Relaxed structures from a DFT study of these cases:
- bulk tetragonal (P4mm) PbTiO3; stress-free
- bulk fcc Pd; stress-free
- a shorted capacitor of tetragonal (P4mm) PbTiO3 (001) between Pd(001) electrodes; 17 cation planes thick, ending in TiO2, fcc Pd strained to fit the film, abrupt single-domain model

They can include metastable forms, forms that only their symmetry keeps from distorting, and reference structures, such as a clean host or a free molecule. Many lattices were held, and may come from another functional. Learned potentials proposed many of the starting structures, and made any amorphous part.

A periodic stack of film and electrode (26 O, 8 Pb, 10 Pd and 9 Ti atoms), relaxed in r2SCAN+rVV10 with its third lattice vector free:
53
Lattice="3.8785 0 0 0 3.8785 0 0 0 44.9543" pbc="T T T"
O 1.939 0 1.655
O 0 1.939 1.655
Ti 1.939 1.939 1.935
O 1.939 1.939 3.735
Pb 0 0 4.085
O 1.939 0 5.752
O 0 1.939 5.752
Ti 1.939 1.939 6.025
O 1.939 1.939 7.827
Pb 0 0 8.178
O 1.939 0 9.845
O 0 1.939 9.845
Ti 1.939 1.939 10.119
O 1.939 1.939 11.921
Pb 0 0 12.273
O 1.939 0 13.939
O 0 1.939 13.939
Ti 1.939 1.939 14.212
O 1.939 1.939 16.015
Pb 0 0 16.37
O 1.939 0 18.039
O 0 1.939 18.039
Ti 1.939 1.939 18.314
O 1.939 1.939 20.116
Pb 0 0 20.469
O 1.939 0 22.138
O 0 1.939 22.138
Ti 1.939 1.939 22.413
O 1.939 1.939 24.216
Pb 0 0 24.566
O 1.939 0 26.23
O 0 1.939 26.23
Ti 1.939 1.939 26.505
O 1.939 1.939 28.315
Pb 0 0 28.646
O 1.939 0 30.247
O 0 1.939 30.247
Ti 1.939 1.939 30.536
Pd 1.939 0 32.536
Pd 0 1.939 32.536
Pd 0 0 34.544
Pd 1.939 1.939 34.536
Pd 1.939 0 36.508
Pd 0 1.939 36.508
Pd 0 0 38.476
Pd 1.939 1.939 38.476
Pd 1.939 0 40.477
Pd 0 1.939 40.477
O 1.939 0 42.555
O 0 1.939 42.555
Ti 1.939 1.939 42.821
O 1.939 1.939 44.61
Pb 0 0 44.929
